Relaxed structures: Cmcm Nb2B3(010) on R-3m PtCoO2(01-12)

7 cells of Nb2B3(010) on 4 of PtCoO2(01-12), with [10-2] along [20-2-1]; the film is strained by +0.7% and −4.6% in the plane and +1.1% along its normal. The learned potential PET-MAD placed the film on the substrate, for up to three pairs of terminations. DFT then relaxed up to 6 Å on each side of the interface, with the rest of the substrate held and the rest of the film rigid, and the same atoms of each slab alone.

The interface (84 B, 20 Co, 56 Nb, 40 O and 20 Pt atoms), relaxed in r2SCAN+rVV10:
220
Lattice="2.8154 6.1582 0 -8.4461 6.1582 0 0 0 43.2" pbc="T T F"
O -1.406 2.413 6.626
O -7.036 8.571 6.626
O -4.221 8.571 6.626
O -1.406 8.571 6.626
Co -2.812 3.49 7.137
Co 0.003 3.489 7.137
Co -5.628 9.648 7.137
Co -2.813 9.648 7.137
Pt -7.037 6.692 7.181
Pt -4.222 6.692 7.181
Pt -1.406 6.692 7.181
Pt 1.409 6.692 7.181
O -4.221 4.723 7.593
O -1.405 4.723 7.593
O 1.41 4.722 7.593
O -4.221 10.881 7.593
O -2.815 3.092 8.941
O 0.001 3.092 8.941
O -5.63 9.25 8.941
O -2.815 9.25 8.941
Co -4.223 4.237 9.441
Co -1.407 4.237 9.441
Co 1.408 4.237 9.441
Co -4.223 10.395 9.441
Pt -0.001 1.155 9.485
Pt -5.632 7.313 9.485
Pt -2.816 7.313 9.485
Pt -0.001 7.313 9.485
O -5.63 5.376 9.979
O -2.815 5.376 9.979
O 0.001 5.376 9.979
O -5.63 11.535 9.979
O -4.222 3.728 11.269
O -1.407 3.728 11.269
O 1.409 3.728 11.269
O -4.222 9.886 11.269
Pt -1.408 1.792 11.791
Co -5.631 4.871 11.791
Co -2.815 4.871 11.791
Co 0 4.871 11.791
Pt -7.038 7.95 11.791
Pt -4.223 7.95 11.791
Pt -1.408 7.95 11.791
Co -5.631 11.029 11.791
O -7.037 6.02 12.306
O -4.22 6.02 12.32
O -1.408 6.022 12.324
O 1.406 6.022 12.315
O -5.624 4.355 13.604
O -2.81 4.355 13.613
O 0.003 4.373 13.615
O -5.627 10.526 13.605
Pt -2.821 2.417 14.128
Pt 0.007 2.423 14.087
Co -7.03 5.527 14.128
Co -4.213 5.501 14.145
Co 1.419 5.529 14.147
Pt -5.62 8.576 14.079
Pt -2.812 8.568 14.101
Co -1.41 5.514 14.159
O 0.016 0.518 14.606
O -5.615 6.663 14.613
O -2.821 6.657 14.669
O 0 6.66 14.669
O -4.214 4.93 15.988
O -1.416 4.974 15.993
O 1.448 5.015 15.979
O -4.187 11.18 15.952
Pt -4.254 9.252 16.414
Pt -1.367 3.038 16.479
Co -5.571 6.092 16.533
Pt -1.443 9.141 16.53
Pt -6.981 9.24 16.457
Co -2.841 6.037 16.622
Co -0.009 6.082 16.58
Co -5.569 12.268 16.613
O -1.379 1.093 17.013
O -1.446 7.182 17.119
O -6.93 7.279 17.054
O -4.24 7.35 17.18
Nb -3.902 4.324 18.833
Nb -5.919 6.901 18.849
Nb -5.517 11.25 18.828
Nb -1.877 1.631 18.872
Nb 0.497 3.396 18.886
Nb -1.508 6.089 18.902
Nb -3.505 8.61 18.855
B 0.316 1.17 19.736
B -1.705 3.838 19.739
B -6.116 4.701 19.702
B 0.731 5.567 19.715
B -5.714 9.088 19.74
B -3.704 6.467 19.793
B -1.296 8.256 19.768
B -2.914 2.978 20.621
B -0.485 4.708 20.615
B -4.915 5.577 20.626
B 1.933 6.444 20.594
B -2.487 7.348 20.649
B -6.933 8.223 20.606
B -4.49 9.959 20.592
Nb -0.691 2.497 21.548
Nb -7.124 6.012 21.544
Nb 1.727 4.265 21.55
Nb -2.689 5.146 21.559
Nb -0.271 6.901 21.553
Nb -4.712 7.777 21.556
Nb -2.301 9.552 21.552
B -2.9 2.952 22.465
B -0.481 4.699 22.461
B -4.914 5.583 22.466
B 1.93 6.456 22.456
B -2.49 7.344 22.47
B -6.923 8.218 22.456
B -4.505 9.977 22.457
B 0.321 1.179 23.357
B -1.688 3.821 23.365
B -6.118 4.7 23.363
B 0.725 5.581 23.362
B -3.7 6.46 23.367
B -1.287 8.224 23.364
B -5.715 9.101 23.358
Nb -1.892 1.622 24.252
Nb 0.522 3.382 24.252
Nb -3.903 4.262 24.252
Nb -1.49 6.021 24.252
Nb -5.914 6.901 24.252
Nb -3.501 8.66 24.252
Nb -5.511 11.3 24.252
B 0.32 1.183 25.18
B -1.692 3.822 25.18
B -6.116 4.702 25.18
B 0.722 5.581 25.18
B -3.703 6.461 25.18
B -1.289 8.221 25.18
B -5.713 9.1 25.18
B -2.899 2.943 26.138
B -0.486 4.703 26.138
B -4.91 5.582 26.138
B 1.928 6.462 26.138
B -2.497 7.342 26.138
B -6.921 8.222 26.138
B -4.507 9.981 26.138
Nb -0.687 2.503 26.877
Nb 1.726 4.262 26.877
Nb -2.698 5.142 26.877
Nb -7.122 6.022 26.877
Nb -0.285 6.902 26.877
Nb -4.709 7.781 26.877
Nb -2.296 9.541 26.877
Nb -2.899 2.944 28.762
Nb -0.486 4.703 28.762
Nb -4.91 5.583 28.762
Nb 1.927 6.463 28.762
Nb -2.497 7.342 28.762
Nb -6.921 8.222 28.762
Nb -4.508 9.982 28.762
B -0.687 2.503 29.5
B 1.726 4.263 29.5
B -2.698 5.143 29.5
B -7.122 6.022 29.5
B -0.285 6.902 29.5
B -4.709 7.782 29.5
B -2.296 9.541 29.5
B -1.893 1.623 30.458
B 0.52 3.383 30.458
B -3.904 4.263 30.458
B -1.491 6.022 30.458
B -5.915 6.902 30.458
B -3.502 8.661 30.458
B -5.513 11.3 30.458
Nb 0.32 1.183 31.387
Nb -1.691 3.822 31.387
Nb -6.115 4.702 31.387
Nb 0.722 5.581 31.387
Nb -3.702 6.461 31.387
Nb -1.289 8.221 31.387
Nb -5.713 9.1 31.387
B -1.893 1.621 32.261
B 0.52 3.381 32.261
B -3.904 4.261 32.261
B -1.491 6.02 32.261
B -5.915 6.9 32.261
B -3.502 8.659 32.261
B -5.513 11.298 32.261
B -0.686 2.5 33.167
B 1.727 4.26 33.167
B -2.697 5.14 33.167
B -7.122 6.019 33.167
B -0.284 6.899 33.167
B -4.708 7.779 33.167
B -2.295 9.538 33.167
Nb -2.896 2.942 34.053
Nb -0.483 4.701 34.053
Nb -4.907 5.581 34.053
Nb 1.93 6.461 34.053
Nb -2.494 7.341 34.053
Nb -6.918 8.22 34.053
Nb -4.505 9.98 34.053
B -0.685 2.501 34.985
B 1.728 4.261 34.985
B -2.696 5.14 34.985
B -7.12 6.02 34.985
B -0.283 6.9 34.985
B -4.707 7.78 34.985
B -2.294 9.539 34.985
B -1.893 1.621 35.928
B 0.521 3.38 35.928
B -3.904 4.26 35.928
B -1.49 6.02 35.928
B -5.915 6.899 35.928
B -3.501 8.659 35.928
B -5.512 11.298 35.928
Nb 0.318 1.183 36.635
Nb -1.693 3.822 36.635
Nb -6.117 4.702 36.635
Nb 0.72 5.582 36.635
Nb -3.704 6.461 36.635
Nb -1.29 8.221 36.635
Nb -5.715 9.101 36.635

The strained slab of Cmcm Nb2B3(010) alone (84 B and 56 Nb atoms), relaxed in r2SCAN+rVV10:
140
Lattice="2.8154 6.1582 0 -8.4461 6.1582 0 0 0 30.72" pbc="T T F"
Nb -1.867 1.574 6.513
Nb 0.546 3.333 6.513
Nb -3.878 4.213 6.513
Nb -1.465 5.972 6.513
Nb -5.889 6.852 6.513
Nb -3.476 8.612 6.513
Nb -5.487 11.251 6.513
B 0.345 1.134 7.23
B -1.666 3.773 7.23
B -6.09 4.653 7.23
B 0.747 5.532 7.23
B -3.677 6.412 7.23
B -1.264 8.172 7.23
B -5.688 9.051 7.23
B -2.873 2.893 8.138
B -0.459 4.653 8.138
B -4.883 5.532 8.138
B 1.954 6.412 8.138
B -2.47 7.292 8.138
B -6.894 8.172 8.138
B -4.481 9.931 8.138
Nb -0.66 2.453 9.088
Nb 1.753 4.213 9.088
Nb -2.671 5.093 9.088
Nb -7.096 5.972 9.088
Nb -0.258 6.852 9.088
Nb -4.682 7.732 9.088
Nb -2.269 9.491 9.088
B -2.873 2.893 9.996
B -0.459 4.653 9.996
B -4.883 5.532 9.996
B 1.954 6.412 9.996
B -2.47 7.292 9.996
B -6.894 8.172 9.996
B -4.481 9.931 9.996
B 0.345 1.134 10.892
B -1.666 3.773 10.892
B -6.09 4.653 10.892
B 0.747 5.532 10.892
B -3.677 6.412 10.892
B -1.264 8.172 10.892
B -5.688 9.051 10.892
Nb -1.867 1.574 11.793
Nb 0.546 3.333 11.793
Nb -3.878 4.213 11.793
Nb -1.465 5.972 11.793
Nb -5.889 6.852 11.793
Nb -3.476 8.611 11.793
Nb -5.487 11.251 11.793
B 0.344 1.134 12.722
B -1.667 3.773 12.722
B -6.091 4.653 12.722
B 0.747 5.533 12.722
B -3.678 6.412 12.722
B -1.264 8.172 12.722
B -5.689 9.052 12.722
B -2.874 2.894 13.679
B -0.461 4.654 13.679
B -4.885 5.534 13.679
B 1.952 6.413 13.679
B -2.472 7.293 13.679
B -6.896 8.173 13.679
B -4.483 9.932 13.679
Nb -0.662 2.454 14.418
Nb 1.751 4.214 14.418
Nb -2.673 5.093 14.418
Nb -7.097 5.973 14.418
Nb -0.26 6.853 14.418
Nb -4.684 7.733 14.418
Nb -2.271 9.492 14.418
Nb -2.875 2.895 16.303
Nb -0.461 4.654 16.303
Nb -4.886 5.534 16.303
Nb 1.952 6.414 16.303
Nb -2.472 7.294 16.303
Nb -6.897 8.173 16.303
Nb -4.483 9.933 16.303
B -0.662 2.454 17.042
B 1.751 4.214 17.042
B -2.673 5.094 17.042
B -7.098 5.973 17.042
B -0.26 6.853 17.042
B -4.684 7.733 17.042
B -2.271 9.492 17.042
B -1.868 1.575 17.999
B 0.545 3.334 17.999
B -3.879 4.214 17.999
B -1.466 5.973 17.999
B -5.89 6.853 17.999
B -3.477 8.612 17.999
B -5.488 11.252 17.999
Nb 0.345 1.134 18.929
Nb -1.666 3.773 18.929
Nb -6.09 4.653 18.929
Nb 0.747 5.532 18.929
Nb -3.677 6.412 18.929
Nb -1.264 8.172 18.929
Nb -5.688 9.052 18.929
B -1.868 1.573 19.803
B 0.545 3.332 19.803
B -3.879 4.212 19.803
B -1.466 5.971 19.803
B -5.89 6.851 19.803
B -3.477 8.61 19.803
B -5.488 11.25 19.803
B -0.662 2.452 20.708
B 1.752 4.211 20.708
B -2.673 5.091 20.708
B -7.097 5.971 20.708
B -0.259 6.85 20.708
B -4.684 7.73 20.708
B -2.27 9.49 20.708
Nb -2.872 2.893 21.594
Nb -0.458 4.652 21.594
Nb -4.882 5.532 21.594
Nb 1.955 6.412 21.594
Nb -2.469 7.292 21.594
Nb -6.893 8.171 21.594
Nb -4.48 9.931 21.594
B -0.66 2.452 22.526
B 1.753 4.212 22.526
B -2.671 5.092 22.526
B -7.095 5.971 22.526
B -0.258 6.851 22.526
B -4.682 7.731 22.526
B -2.269 9.49 22.526
B -1.868 1.572 23.469
B 0.545 3.332 23.469
B -3.879 4.211 23.469
B -1.465 5.971 23.469
B -5.89 6.851 23.469
B -3.476 8.61 23.469
B -5.487 11.249 23.469
Nb 0.343 1.134 24.176
Nb -1.668 3.773 24.176
Nb -6.092 4.653 24.176
Nb 0.745 5.533 24.176
Nb -3.679 6.412 24.176
Nb -1.266 8.172 24.176
Nb -5.69 9.052 24.176
